Relaxed structures: amorphous SiO2/HfO2 with an oxide layer of 75% Sm and 25% Bi

Each slab has the added oxide between SiO2 below and HfO2 above. Learned potentials melted, quenched and relaxed it. DFT then relaxed only its middle, for up to 12 steps.

A slab (Bi2Hf24O108Si24Sm6), relaxed in r2SCAN:
164
Lattice="10.5 0 0 0 10.5 0 0 0 29" pbc="T T F"
O 0.8 4.905 5.094
O 2.121 7.28 5.078
O 0.813 2.128 5.439
O 10.127 7.461 5.449
O 3.674 9.359 5.383
O 4.831 1.484 5.487
O 3.021 3.514 5.555
Si 0.868 6.426 5.662
O 6.137 9.443 5.718
Si 1.425 3.586 5.842
O 0.05 10.174 5.852
Si 3.241 7.932 6.05
Si 4.831 10.38 5.962
Si 4.372 2.923 6.243
O 5.405 4.219 6.228
O 4.287 6.705 6.234
Si 9.913 8.779 6.402
O 6.742 6.724 6.471
Si 0.687 0.964 6.589
O 8.355 8.876 6.632
Si 6.857 8.357 6.714
Si 5.452 5.758 6.841
O 2.126 0.716 7.332
O 1.055 6.288 7.28
O 1.073 3.748 7.418
O 2.691 8.242 7.567
O 4.603 10.493 7.554
O 10.264 1.556 7.813
O 4.023 2.496 7.786
O 0.096 8.623 7.865
Si 3.498 0.993 8.184
Si 1.317 7.613 8.17
O 6.269 8.581 8.2
O 5.309 5.519 8.448
Si 0.381 2.865 8.572
O 9.609 3.409 9.4
O 6.505 0.367 9.605
O 1.519 2.683 9.691
Si 6.178 9.246 9.71
O 3.424 1.032 9.785
Si 4.584 5.093 9.808
O 3.265 5.98 9.828
O 1.288 7.467 9.774
O 6.561 3.088 10.155
O 4.004 3.625 10.185
Si 2.926 2.456 10.437
O 4.768 9.123 10.546
Si 6.733 1.547 10.659
O 7.297 8.6 10.71
Si 2.194 6.609 10.84
Si 9.2 3.064 10.922
O 5.772 5.489 10.858
O 8.326 1.645 11.134
Si 6.76 4.3 11.285
O 8.383 4.425 11.372
O 1.288 5.725 11.799
O 3.062 7.619 11.806
O 5.817 1.374 11.997
O 2.723 2.294 12.001
O 10.296 2.812 12.025
Si 4.295 8.656 12.081
Si 7.153 8.374 12.335
O 6.304 3.84 12.746
O 5.617 7.911 12.673
O 8.061 7.09 12.774
Bi 0.858 8.218 13.004
O 3.745 9.652 13.224
O 7.433 9.703 13.195
Si 5.893 2.379 13.305
Sm 0.133 4.526 13.425
Sm 9.047 1 13.54
Si 2.921 2.46 13.584
O 10.241 9.777 13.79
O 4.47 2.631 13.993
O 2.078 3.707 14.204
O 10.221 6.751 14.174
O 7.036 1.941 14.334
Si 8.555 6.656 14.291
O 2.378 1.19 14.385
O 8.348 5.107 14.674
O 9.936 2.747 14.841
O 1.772 8.301 14.851
O 8.119 7.783 15.339
Hf 3.082 9.852 15.268
Sm 6.511 9.499 15.439
O 4.574 8.248 15.834
O 8.481 0.176 16.032
O 4.687 0.35 15.996
Sm 8.044 3.157 16.045
Sm 10.167 8.913 15.95
Sm 1.336 2.496 16.096
O 1.335 0.073 16.293
Bi 4.681 6.502 17.023
O 2.303 4.22 17.547
O 6.67 1.848 17.628
O 6.938 4.439 17.605
O 10.082 1.814 17.712
O 9.882 4.495 17.737
O 2.623 7.012 17.67
O 9.987 7.079 17.692
O 6.781 7.171 17.655
O 2.934 1.725 17.788
O 6.526 9.808 17.831
O 3.047 9.701 17.952
Hf 4.75 0.537 18.061
Hf 8.28 0.542 18.132
O 10.035 9.753 18.06
Hf 1.129 5.776 18.198
Hf 8.263 5.898 18.221
Hf 1.32 0.443 18.346
O 4.737 7.306 19.109
Hf 3.032 3.227 19.276
Hf 6.461 3.254 19.272
Hf 6.487 8.412 19.345
O 4.797 2.019 19.413
Hf 10 3.138 19.367
Hf 2.98 8.28 19.375
O 8.272 2.057 19.542
Hf 9.981 8.326 19.489
O 1.247 2.031 19.647
O 4.718 4.457 19.728
O 1.182 7.19 19.701
O 8.253 7.247 19.719
O 1.204 4.561 19.833
O 8.246 4.589 19.828
O 4.806 9.758 19.815
O 8.214 9.785 19.811
O 1.28 9.687 19.896
O 2.994 3.363 21.481
O 6.491 3.365 21.483
O 9.993 3.359 21.485
O 2.993 8.611 21.497
O 6.492 8.612 21.497
O 9.992 8.608 21.495
O 2.994 0.637 21.684
O 6.496 0.637 21.686
O 9.994 0.632 21.689
O 2.993 5.889 21.682
O 6.499 5.889 21.686
O 9.996 5.887 21.682
Hf 1.244 4.775 21.967
Hf 4.744 4.777 21.967
Hf 8.246 4.775 21.97
Hf 1.245 10.023 21.98
Hf 4.744 10.024 21.98
Hf 8.243 10.023 21.982
Hf 2.995 2.114 23.066
Hf 6.495 2.113 23.067
Hf 9.995 2.108 23.069
Hf 2.995 7.356 23.076
Hf 6.496 7.358 23.078
Hf 9.996 7.355 23.076
O 1.247 3.403 23.438
O 4.741 3.405 23.438
O 8.24 3.402 23.439
O 1.245 0.965 23.499
O 4.745 0.966 23.497
O 8.245 0.964 23.502
O 1.244 6.209 23.498
O 4.744 6.21 23.496
O 8.25 6.209 23.5
O 8.24 8.649 23.453
O 1.245 8.65 23.452
O 4.743 8.65 23.452

A slab (Bi2Hf24O108Si24Sm6), relaxed in r2SCAN:
164
Lattice="10.5 0 0 0 10.5 0 0 0 29" pbc="T T F"
O 8.537 1.519 5.008
O 7.627 9.33 5.044
O 7.318 6.586 5.109
O 9.685 7.836 5.24
O 8.149 4.062 5.282
O 0.241 3.421 5.35
O 1.026 5.926 5.514
Si 7.677 0.293 5.738
Si 9.214 2.897 5.667
O 5.529 4.662 5.654
Si 8.112 7.9 5.674
Si 7.079 5.138 5.844
O 2.837 4.144 5.902
Si 0.442 7.311 6.092
O 6.146 0.677 6.172
Si 1.261 4.443 6.151
O 1.574 8.473 6.358
Si 4.309 4.074 6.58
O 4.557 2.524 6.892
O 8.451 0.153 7.156
O 9.367 2.627 7.264
O 7.882 7.853 7.295
O 7.405 5.312 7.436
Si 5.653 1.527 7.491
O 10.353 6.924 7.543
O 3.285 7.091 7.656
Si 2.449 8.462 7.742
O 0.984 4.418 7.771
Si 8.473 1.536 8.024
O 4.376 4.827 8.015
O 7.002 2.208 8.094
O 3.362 9.729 8.09
Si 7.291 6.694 8.284
O 5.745 7.101 8.432
Si 4.351 6.326 8.591
O 5.176 0.715 8.803
O 1.477 8.358 9.015
Si 0.251 7.337 9.096
Si 0.639 4.412 9.33
Si 3.885 10.454 9.423
O 8.931 1.369 9.572
O 7.911 6.197 9.692
O 0.737 5.95 9.831
O 2.836 1.047 9.939
O 9.62 3.979 9.904
O 1.678 3.471 10.049
O 9.668 8.067 10.016
O 4.131 6.544 10.196
O 7.387 3.518 10.466
Si 8.28 4.876 10.516
O 4.189 9.304 10.496
Si 8.628 2.438 10.745
Si 2.203 2.164 10.934
Si 4.388 7.901 11.318
O 0.866 1.563 11.601
Si 9.772 8.546 11.595
O 0.524 9.543 11.698
O 3.266 2.877 11.846
O 5.909 8.043 11.885
O 8.615 5.216 12.011
O 8.295 9.067 11.987
O 8.838 2.178 12.237
Sm 3.007 5.209 12.22
O 3.351 7.435 12.387
O 10.091 7.245 12.523
Si 0.804 0.316 12.696
Si 7.079 8.494 12.942
Bi 5.203 2.353 13.238
Si 9.013 6.251 13.209
O 2.255 0.451 13.443
O 4.785 4.451 13.377
O 7.637 7.059 13.579
O 10.176 0.205 13.83
O 2.194 5.099 14.168
O 6.77 9.437 14.178
O 6.859 2.31 14.533
O 9.409 5.445 14.51
Sm 9.255 2.247 14.602
O 1.008 2.468 14.694
Si 2.254 1.472 14.797
O 3.739 2.242 14.837
O 0.955 7.6 15.332
Hf 3.893 4.75 15.355
Bi 0.838 5.673 15.815
Sm 0.146 9.498 15.858
O 5.766 4.364 16.001
Sm 7.306 6.119 16.013
O 3.743 6.584 15.99
O 2.166 0.457 16.077
O 8.756 0.618 16.27
O 8.352 3.692 16.326
Hf 7.092 9.572 16.264
O 8.663 8.162 16.392
O 5.865 0.671 16.528
Hf 6.648 2.6 16.551
O 6.004 7.939 16.665
O 2.871 4.072 16.882
Sm 3.848 0.792 17.637
Hf 4.171 7.385 17.764
O 5.183 2.743 18.119
O 10.272 9.501 18.099
O 10.485 2.359 18.157
O 7.758 6.135 18.167
O 10.338 6.156 18.162
Hf 9.282 0.725 18.45
O 5.063 5.708 18.36
O 4.506 9.322 18.393
O 7.678 2.105 18.493
Sm 9.026 4.193 18.462
O 7.61 9.766 18.455
Hf 9.04 7.854 18.622
Hf 3.66 4.096 18.712
O 2.508 6.815 18.7
O 2.791 2.117 19.097
Hf 1.024 6.117 19.83
Hf 6.054 9.317 19.823
Hf 1.019 2.557 19.908
Hf 6.267 2.601 19.905
O 2.156 4.385 19.92
Hf 6.437 6.022 19.875
O 7.448 4.263 20.039
O 7.504 7.786 20.004
O 5.413 0.735 20.219
O 10.104 0.974 20.285
O 10.298 4.242 20.323
O 5.008 7.616 20.269
O 10.203 7.599 20.293
O 4.948 4.14 20.363
O 0.956 2.471 21.993
O 6.203 2.475 21.973
O 0.954 5.975 21.996
O 6.201 5.98 21.975
O 0.955 9.477 21.995
O 6.201 9.486 21.971
O 3.674 2.478 22.177
O 8.928 2.472 22.181
O 3.672 5.979 22.173
O 8.929 5.976 22.183
O 3.672 9.479 22.174
O 8.928 9.475 22.179
Hf 4.791 0.729 22.455
Hf 10.046 0.724 22.475
Hf 4.79 4.229 22.456
Hf 10.043 4.224 22.478
Hf 4.789 7.73 22.454
Hf 10.044 7.727 22.478
Hf 2.21 2.475 23.575
Hf 7.451 2.474 23.561
Hf 2.211 5.976 23.576
Hf 7.452 5.977 23.562
Hf 2.21 9.476 23.576
Hf 7.452 9.477 23.56
O 6.159 0.733 23.932
O 6.158 4.231 23.929
O 6.159 7.736 23.925
O 0.915 0.728 23.953
O 3.359 0.725 23.993
O 8.601 0.723 23.994
O 0.913 4.226 23.952
O 3.358 4.228 23.991
O 8.598 4.223 23.993
O 0.915 7.728 23.953
O 3.359 7.726 23.992
O 8.599 7.727 23.995

A slab (Bi2Hf24O108Si24Sm6), relaxed in r2SCAN:
164
Lattice="10.5 0 0 0 10.5 0 0 0 29" pbc="T T F"
O 0.289 7.352 5.082
O 8.168 8.371 5.081
O 7.539 0.433 5.24
O 5.524 9.154 5.212
O 8.546 5.795 5.29
O 2.95 8.216 5.287
O 7.878 3.098 5.616
Si 9.219 7.242 5.615
Si 7.068 9.426 5.682
O 3.415 0.221 5.943
Si 4.06 9.236 5.941
O 9.895 1.526 6.009
O 10.325 4.081 5.987
Si 1.636 7.568 6.008
Si 8.265 1.59 6.117
O 1.94 2.366 6.136
Si 8.732 4.411 6.109
Si 0.412 2.685 6.552
O 2.099 6.208 6.781
Si 2.875 1.327 6.986
O 9.375 7.399 7.232
O 1.203 8.597 7.198
O 7.112 9.356 7.314
O 4.313 8.902 7.493
O 4.19 2.051 7.632
O 7.849 1.303 7.696
O 8.316 4.594 7.652
O 9.588 9.929 7.946
Si 10.303 8.498 7.996
O 1.874 0.763 8.176
O 0.317 2.795 8.181
O 5.764 4.244 8.181
O 3.12 4.274 8.206
Si 2.657 5.803 8.256
Si 8.041 10.284 8.282
Si 4.426 3.384 8.535
O 3.954 6.67 8.712
Si 7.258 4.334 8.854
Si 4.11 8.269 8.969
Si 0.968 1.691 9.225
O 1.498 6.031 9.306
O 10.333 8.054 9.568
O 7.638 3.078 9.843
O 7.559 10.099 9.81
O 7.351 5.625 9.864
O 5.472 8.529 9.859
O 10.484 0.72 10.009
O 2.911 8.761 9.966
O 4.547 3.101 10.092
O 1.861 2.537 10.297
Si 0.51 6.737 10.323
O 5.191 0.607 10.484
Si 6.126 9.822 10.638
O 9.976 5.57 10.684
Si 8.438 5.741 11.139
Si 4.901 2.036 11.23
Sm 9.383 10.025 11.368
Si 7.698 2.88 11.491
O 1.255 7.421 11.573
Si 2.559 8.438 11.569
O 8.177 7.207 11.694
Si 2.166 2.638 11.905
Sm 5.851 6.922 11.94
O 8.548 1.626 12.022
O 6.184 2.562 12.018
O 7.981 4.434 12.046
O 6.539 9.415 12.112
O 3.636 1.911 12.2
O 3.774 7.713 12.282
O 2.071 9.778 12.309
O 2.234 4.135 12.457
O 1.124 1.664 12.639
O 5.035 5.099 12.942
Si 1.271 0.228 13.389
O 10.201 10.212 13.391
O 9.741 3.413 13.812
Bi 3.166 5.486 13.819
O 6.318 7.158 14.093
O 9.238 6.119 14.406
Sm 9.037 1.46 14.507
Sm 6.428 9.33 14.508
O 6.832 1.268 14.566
Si 9.766 4.627 14.811
Sm 6.482 5.147 14.847
O 1.785 0.479 14.851
O 0.941 8.269 15.236
Bi 4.887 1.787 15.287
O 8.436 9.324 15.442
O 4.358 4.681 15.514
O 0.743 4.768 15.508
O 4.717 10.169 15.541
Hf 9.726 7.726 15.592
O 8.492 4.177 15.842
Sm 1.408 9.959 16.801
O 5.765 2.996 16.947
O 9.501 0.966 17.023
O 6.437 8.529 17.13
O 3.317 0.871 17.284
O 6.508 5.636 17.32
O 9.845 6.271 17.265
O 3.141 8.666 17.279
O 6.462 0.568 17.411
Hf 1.223 4.965 17.442
O 2.947 6.042 17.368
O 9.922 8.816 17.39
Hf 4.506 4.6 17.642
Hf 4.742 9.798 17.612
Hf 8.108 9.822 17.582
O 2.606 3.53 17.753
Hf 8.393 4.712 17.805
O 10.261 3.698 18.102
Hf 9.774 1.876 18.801
Hf 6.295 1.989 18.824
Hf 6.432 7.225 18.824
Hf 3.033 1.936 18.904
O 7.962 3.114 18.876
Hf 2.961 7.414 18.888
Hf 10.043 7.497 18.988
O 8.123 8.431 19.084
O 1.26 8.501 19.12
O 1.141 1.074 19.152
O 4.686 3.202 19.183
O 4.796 8.413 19.164
O 8.206 0.602 19.328
O 1.108 5.937 19.297
O 4.714 5.896 19.286
O 4.684 0.614 19.363
O 8.204 5.943 19.377
O 2.925 1.822 21.009
O 6.421 1.819 21.008
O 9.925 1.817 21.008
O 2.917 7.07 21.004
O 6.424 7.068 21.006
O 9.927 7.067 21.006
O 2.923 4.544 21.199
O 6.425 4.542 21.199
O 9.924 4.539 21.195
O 2.924 9.796 21.2
O 6.424 9.792 21.198
O 9.924 9.792 21.197
Hf 1.175 0.412 21.491
Hf 4.675 0.413 21.492
Hf 8.175 0.41 21.49
Hf 1.173 5.662 21.488
Hf 4.674 5.66 21.487
Hf 8.176 5.659 21.488
Hf 2.923 3.076 22.592
Hf 6.424 3.075 22.591
Hf 9.924 3.075 22.59
Hf 2.922 8.324 22.588
Hf 6.423 8.325 22.587
Hf 9.924 8.324 22.589
O 1.174 1.784 22.963
O 4.675 1.785 22.964
O 8.173 1.783 22.96
O 1.172 4.226 23.017
O 4.673 4.226 23.017
O 8.175 4.225 23.018
O 1.173 7.033 22.962
O 4.67 7.035 22.955
O 8.176 7.033 22.958
O 1.173 9.475 23.018
O 4.674 9.475 23.017
O 8.173 9.474 23.017

A slab (Bi2Hf24O108Si24Sm6), relaxed in r2SCAN:
164
Lattice="10.5 0 0 0 10.5 0 0 0 30" pbc="T T F"
O 8.62 4.161 5.464
O 0.747 5.16 5.621
O 5.714 4.137 5.656
O 2.702 7.331 5.749
O 5.277 7.773 5.935
O 3.892 2.138 6.083
Si 7.195 4.681 6.134
O 7.341 6.293 6.073
Si 10.064 4.243 6.283
Si 2.022 5.938 6.338
O 3.81 9.864 6.261
O 3.202 4.806 6.372
Si 4.367 3.67 6.506
Si 3.845 8.242 6.503
O 0.061 2.708 6.632
O 7.486 8.92 6.721
Si 6.628 7.547 6.789
O 9.301 0.423 6.902
Si 3.911 0.792 7.041
O 9.757 8.275 7.635
Si 8.727 9.537 7.553
O 7.202 4.192 7.672
O 9.688 4.899 7.734
O 1.394 6.51 7.721
Si 9.943 1.676 7.756
O 5.21 1.019 8.037
O 2.667 0.768 8.052
O 4.679 3.568 8.096
O 3.847 7.892 8.107
O 6.277 7.185 8.356
Si 0.535 7.675 8.441
Si 8.517 4.153 8.591
O 8.979 2.593 8.708
O 1.433 8.998 8.685
O 0.371 0.977 8.888
Si 5.148 2.332 9.024
O 8.257 10.079 9.003
Si 1.675 0.043 9.089
Si 4.896 7.31 9.214
O 0.036 7.047 9.859
O 6.359 2.791 10.03
O 8.485 4.808 10.028
O 4.165 6.081 9.968
O 4.023 1.922 10.147
O 5.118 8.47 10.306
O 2.149 0.132 10.621
Si 8.219 9.842 10.592
O 8.348 8.227 10.795
O 6.765 10.422 11.008
Si 9.652 7.345 11.193
Si 3.355 0.984 11.269
Si 6.455 3.475 11.529
Si 9.122 4.509 11.52
O 5.923 5.013 11.463
Si 4.428 5.596 11.495
Si 5.588 9.45 11.493
O 9.339 10.489 11.566
O 0.047 3.902 11.786
O 4.3 10.335 11.935
O 3.441 4.416 12.023
O 7.936 3.545 12.136
O 9.191 6.067 12.051
O 0.117 8.281 12.137
O 2.911 1.946 12.491
O 4.251 6.842 12.529
O 5.456 2.764 12.629
O 6.146 8.618 12.736
Si 9.985 9.683 12.853
Si 3.917 3.136 12.996
O 0.88 10.333 13.376
Sm 2.261 8.333 13.451
Si 5.353 7.524 13.628
Sm 1.186 4.147 13.689
O 9.021 9.266 14.035
O 1.58 6.353 14.124
O 6.397 6.452 14.149
O 3.441 3.531 14.46
O 4.353 8.323 14.597
O 0.071 2.285 14.651
O 8.559 4.429 15.308
Hf 0.936 0.424 15.398
O 1.572 8.697 15.471
Bi 6.606 4.976 15.645
O 2.88 0.72 15.685
O 0.916 4.599 16.02
Hf 1.395 6.689 16.146
Hf 9.868 3.25 16.249
Sm 8.511 8.661 16.156
O 6.741 9.982 16.32
Sm 4.486 9.824 16.427
O 10.005 10.277 16.558
Sm 3.154 2.701 16.781
O 5.192 1.713 16.944
O 7.004 6.588 16.891
O 0.888 1.932 17.021
O 3.131 6.725 17.065
O 10.211 7.127 17.154
O 8.629 2.102 17.447
Hf 6.835 0.947 17.822
Hf 10.301 0.8 18.412
O 5.037 4.828 18.407
O 8.598 4.907 18.508
O 5.253 10.074 18.547
O 1.419 10.188 18.53
O 8.475 10.197 18.627
O 1.439 5.472 18.79
Hf 6.786 5.993 18.873
O 2.847 2.964 19.004
Hf 3.5 6.221 18.966
Hf 10.03 6.314 19.039
O 8.159 7.369 19.41
O 6.731 2.081 19.511
O 5.32 7.266 19.453
O 0.093 2.498 19.605
O 2.992 7.961 19.8
Bi 4.943 3.285 20.082
Sm 8.521 3.324 20.133
O -0.001 7.933 20.116
Hf 1.485 3.899 20.153
Hf 4.893 9.128 20.215
Hf 1.563 9.284 20.246
Hf 8.621 9.103 20.295
O 6.731 4.856 20.621
O 3.235 5.031 20.703
O 10.25 5.012 20.715
O 10.224 10.414 20.678
O 6.765 9.829 20.791
O 3.301 10.311 20.798
O 1.512 3.785 22.386
O 5.011 3.79 22.384
O 8.519 3.784 22.386
O 1.516 9.034 22.394
O 5.014 9.038 22.392
O 8.523 9.033 22.395
O 1.511 1.062 22.589
O 5.013 1.064 22.584
O 8.515 1.06 22.588
O 1.514 6.312 22.587
O 5.015 6.316 22.579
O 8.516 6.313 22.584
Hf 3.265 5.202 22.868
Hf 6.764 5.203 22.867
Hf 10.265 5.199 22.872
Hf 10.265 10.448 22.88
Hf 3.261 10.45 22.877
Hf 6.763 10.451 22.876
Hf 1.512 2.539 23.974
Hf 5.012 2.54 23.968
Hf 8.513 2.537 23.972
Hf 1.515 7.785 23.979
Hf 5.016 7.786 23.974
Hf 8.518 7.784 23.977
O 3.262 3.834 24.343
O 6.761 3.833 24.338
O 10.262 3.833 24.348
O 6.766 9.082 24.348
O 3.263 1.394 24.399
O 6.761 1.393 24.396
O 10.261 1.391 24.402
O 3.268 6.639 24.396
O 6.765 6.64 24.395
O 10.264 6.638 24.4
O 3.263 9.082 24.35
O 10.268 9.08 24.357

A slab (Bi2Hf24O108Si24Sm6), relaxed in r2SCAN:
164
Lattice="10.5 0 0 0 10.5 0 0 0 29" pbc="T T F"
O 6.755 5.609 5.208
O 3.919 6.022 5.198
O 9.316 6.219 5.215
O 10.026 8.776 5.214
O 8.464 3.611 5.382
O 1.366 6.71 5.38
O 8.96 0.891 5.597
Si 8.218 5.173 5.781
Si 10.4 7.28 5.782
O 2.693 2.35 5.895
O 5.055 3.831 5.949
Si 5.292 5.45 5.881
O 0.951 0.298 6.062
Si 9.948 10.167 6.065
Si 2.692 6.386 6.232
Si 8.991 2.382 6.301
O 4.995 1.237 6.589
Si 4.161 2.634 6.567
O 0.071 2.704 6.574
Si 1.38 1.749 6.66
O 3.12 7.67 7.126
O 5.401 6.365 7.248
O 5.299 9.043 7.2
O 2.547 5.173 7.325
O 8.339 5.241 7.4
O 10.437 7.407 7.413
O 9.418 9.768 7.563
Si 5.199 0.071 7.715
O 8.08 2.36 7.655
Si 4.609 7.704 7.783
O 3.86 3.095 8.089
O 1.715 1.569 8.224
O 6.625 0.3 8.423
Si 9.597 8.398 8.413
O 3.906 0.121 8.694
Si 3.162 4.442 8.653
O 8.208 7.57 8.682
Si 8.342 5.941 8.841
Si 7.435 1.614 8.93
O 4.875 7.85 9.349
Si 2.796 1.034 9.393
O 6.177 2.542 9.41
O 9.798 5.462 9.385
O 1.769 4.255 9.532
O 3.905 5.525 9.602
O 0.019 8.495 9.716
O 7.23 5.432 9.965
O 8.526 1.379 10.064
Si 0.467 4.851 10.328
O 3.641 2.064 10.387
O 2.038 10.472 10.411
Si 4.275 6.868 10.463
Si 5.237 2.409 10.714
Si 10.496 7.695 11.122
O 3.19 7.918 11.149
O 0.772 6.266 11.199
O 10.487 3.694 11.306
O 5.424 3.846 11.416
Si 6.458 5.157 11.427
Si 2.392 9.312 11.524
O 5.809 1.178 11.626
O 5.315 6.377 11.573
O 8.967 7.72 11.61
Sm 9.759 1.744 11.812
O 0.897 8.742 12.031
O 8.064 10.2 12.325
O 7.373 5.017 12.72
Si 6.916 0.861 12.779
Si 8.158 8.582 12.751
O 2.973 9.958 12.858
O 7.895 2.123 13.099
O 6.715 8.077 13.096
Sm 4.832 8.939 13.806
O 0.291 1.113 13.988
O 9.195 8.469 14.017
O 6.123 0.312 14.061
O 0.129 3.781 14.45
Bi 1.615 5.522 14.36
O 2.714 7.609 14.407
Sm 0.979 9.42 14.368
Sm 8.025 3.997 14.655
Si 0.189 2.302 15.137
O 0.078 6.465 15.439
Bi 8.187 0.268 15.692
O 9.21 2.267 15.822
Hf 8.867 7.535 15.883
O 7.608 5.909 15.982
O 4.7 8.756 15.97
O 7.388 8.76 16.248
O 9.973 9.412 16.163
O 1.291 2.097 16.317
O 2.471 5.633 16.307
O 6.665 3.389 16.422
Hf 3.134 7.671 16.394
O 1.949 9.284 16.371
Hf 6.283 5.449 17.506
O 7.374 0.633 17.651
O 4.595 6.935 17.838
Sm 0.78 5.721 17.885
O 9.773 7.507 17.86
Sm 5.969 9.121 17.908
Hf 0.603 9.258 17.91
O 4.832 0.771 18.032
O 4.805 3.989 18.006
O 9.96 0.497 18.085
Hf 6.226 2.368 18.127
O 10.288 3.733 18.157
Hf 0.842 1.964 18.271
O 2.044 7.739 18.346
O 7.142 6.979 18.535
O 1.886 0.111 18.769
O 7.307 4.348 18.76
O 2.474 2.47 19.299
O 2.366 5.458 19.491
Hf 8.647 0.417 19.598
Hf 3.633 0.621 19.565
Hf 3.582 7.167 19.605
Hf 8.682 7.559 19.64
O 7.615 2.123 19.687
Hf 8.948 3.789 19.668
Hf 3.739 3.997 19.657
O 7.527 9.277 19.706
O 4.392 9.136 19.889
O 9.745 5.713 20.02
O 10.115 9.116 19.995
O 10.152 2.088 20.133
O 4.913 2.251 20.129
O 4.879 5.695 20.185
O 3.646 0.419 21.754
O 8.896 0.424 21.751
O 3.65 3.92 21.754
O 8.899 3.925 21.753
O 3.652 7.425 21.757
O 8.903 7.417 21.754
O 0.921 0.419 21.947
O 0.925 3.92 21.949
O 6.174 3.921 21.948
O 0.929 7.419 21.948
O 6.177 7.418 21.95
O 6.17 0.42 21.951
Hf 5.056 2.171 22.238
Hf 10.307 2.17 22.235
Hf 5.06 5.669 22.238
Hf 10.309 5.67 22.238
Hf 5.057 9.168 22.239
Hf 10.309 9.168 22.234
Hf 2.392 0.418 23.336
Hf 7.641 0.42 23.336
Hf 2.392 3.917 23.338
Hf 7.644 3.92 23.337
Hf 2.395 7.418 23.339
Hf 7.646 7.419 23.338
O 3.683 2.169 23.706
O 8.934 2.172 23.704
O 3.687 5.667 23.707
O 8.938 5.669 23.71
O 3.687 9.17 23.712
O 8.936 9.172 23.702
O 1.243 2.167 23.764
O 6.493 2.171 23.765
O 1.246 5.67 23.768
O 6.497 5.669 23.767
O 1.245 9.167 23.763
O 6.495 9.168 23.764

A slab (Bi2Hf24O108Si24Sm6), relaxed in r2SCAN:
164
Lattice="10.5 0 0 0 10.5 0 0 0 29" pbc="T T F"
O 10.09 9.16 5.2
O 9.346 1.275 5.284
O 10.116 6.56 5.269
O 9.196 4.045 5.415
O 2.081 8.043 5.509
Si 0.441 7.893 5.781
O 7.469 5.895 5.95
Si 9.2 10.285 5.976
Si 9.087 5.543 6.061
O 4.703 9.292 6.099
O 7.614 9.796 6.072
Si 9.341 2.633 6.205
O 5.853 1.203 6.266
O 4.55 5.86 6.256
Si 3.198 8.731 6.581
Si 6.062 10.117 6.611
O 5.995 3.833 6.727
Si 6.083 5.442 6.723
O 0.166 2.857 7.107
Si 6.465 2.39 7.209
O 8.076 2.392 7.184
O 2.293 9.936 7.176
O 0.282 7.858 7.423
O 10.027 10.475 7.381
O 1.754 5.787 7.524
Si 3.392 6.002 7.457
O 9.614 5.577 7.637
O 3.493 7.612 7.734
Si 1.002 10.329 8.075
O 6.267 6.156 8.166
Si 0.398 6.431 8.233
O 6.15 9.936 8.228
O 3.85 4.76 8.427
Si 0.568 2.601 8.649
O 1.461 1.271 8.656
O 6.029 2.026 8.727
O 1.422 3.845 9.186
Si 6.004 0.532 9.361
O 1.02 9.454 9.439
O 9.8 2.301 9.643
Si 2.911 4.211 9.709
Si 6.355 6.532 9.748
O 0.251 6.782 9.795
O 4.493 0.397 9.864
O 6.868 8.043 9.878
O 7.197 0.126 10.414
O 3.451 2.846 10.41
O 3.107 8.256 10.496
O 7.342 5.549 10.599
O 4.974 6.469 10.553
O 2.693 5.481 10.713
Si 1.99 9.402 10.734
Si 3.757 1.327 10.963
O 9.047 8.552 10.994
Si 7.479 9.037 10.995
Si 10.35 7.647 11.124
Si 9.388 2.539 11.204
Si 3.535 6.823 11.187
O 2.439 0.364 11.273
O 7.79 3.072 11.295
O 10.346 3.842 11.554
O 0.972 8.666 11.806
Si 7.356 4.539 11.864
O 4.721 1.39 12.223
O 9.346 1.377 12.288
O 10.409 6.535 12.309
O 6.856 9.171 12.439
O 5.994 4.438 12.698
Si 10.14 4.966 12.68
O 3.41 7.032 12.768
Sm 7.002 0.974 12.859
O 8.518 4.966 12.963
O 0.412 4.654 14.023
Si 5.762 4.001 14.325
Sm 1.449 8.106 14.284
Bi 3.519 1.212 14.38
O 5.897 2.419 14.459
Bi 5.06 6.866 14.459
O 4.308 4.719 14.625
O 1.831 10.282 14.568
O 7.992 0.231 14.719
O 4.944 10.282 14.948
O 6.827 4.893 15.146
Sm 10.183 0.551 15.306
Sm 2.094 4.749 15.542
O 3.168 7.102 15.523
O 10.18 8.774 15.458
Sm 8.992 4.838 15.733
O 6.603 7.979 15.801
Hf 6.6 9.994 15.935
O 2.899 2.614 16.06
O 10.164 2.803 16.086
O 0.43 6.337 16.094
Hf 10.121 7.824 17.231
O 7.163 0.819 17.355
O 8.471 6.425 17.417
O 10.38 0.492 17.646
O 5.205 6.399 17.634
O 8.399 9.004 17.634
O 1.587 4.178 17.733
Sm 3.482 7.929 17.663
O 5.377 9.162 17.699
O 8.488 3.896 17.781
O 1.379 8.727 17.79
Hf 6.834 7.628 17.938
Hf 3.268 2.699 18.035
O 5.157 3.62 17.951
O 4.185 1.012 18.137
Hf 10.386 2.548 18.07
Hf 6.944 2.546 18.375
O 1.653 1.718 18.898
O 8.849 1.855 19.147
O 10.402 6.492 19.07
O 3.187 6.38 19.239
Hf 1.347 10.226 19.171
Hf 8.41 10.415 19.195
Hf 5.068 5.203 19.28
Hf 8.626 5.3 19.285
Hf 1.5 5.312 19.41
Hf 5.138 10.345 19.376
O 6.883 6.382 19.535
O 3.242 9.398 19.703
O 6.553 1.191 19.788
O 3.298 3.901 19.794
O 10.31 3.974 19.781
O 6.825 9.08 19.752
O 10.146 9.417 19.822
O 6.831 3.964 19.858
O 1.494 5.121 21.456
O 5.01 5.118 21.458
O 8.498 5.124 21.459
O 1.499 10.373 21.459
O 5.01 10.368 21.463
O 8.51 10.373 21.46
O 1.499 2.597 21.649
O 5.002 2.592 21.647
O 1.505 7.848 21.645
O 8.5 2.597 21.651
O 5.007 7.845 21.651
O 8.506 7.846 21.656
Hf 3.251 3.711 21.937
Hf 6.751 3.715 21.942
Hf 10.248 3.716 21.94
Hf 3.256 8.964 21.942
Hf 6.758 8.963 21.945
Hf 10.255 8.968 21.943
Hf 1.5 1.131 23.041
Hf 5.003 1.13 23.042
Hf 8.502 1.13 23.042
Hf 1.502 6.381 23.036
Hf 5.004 6.378 23.039
Hf 8.504 6.378 23.043
O 3.252 5.088 23.401
O 6.753 5.088 23.415
O 10.249 5.09 23.411
O 3.252 10.339 23.41
O 6.759 10.34 23.414
O 10.255 10.34 23.416
O 3.251 2.28 23.467
O 6.748 2.281 23.471
O 10.25 2.282 23.469
O 3.252 7.528 23.467
O 6.752 7.53 23.473
O 10.258 7.531 23.469
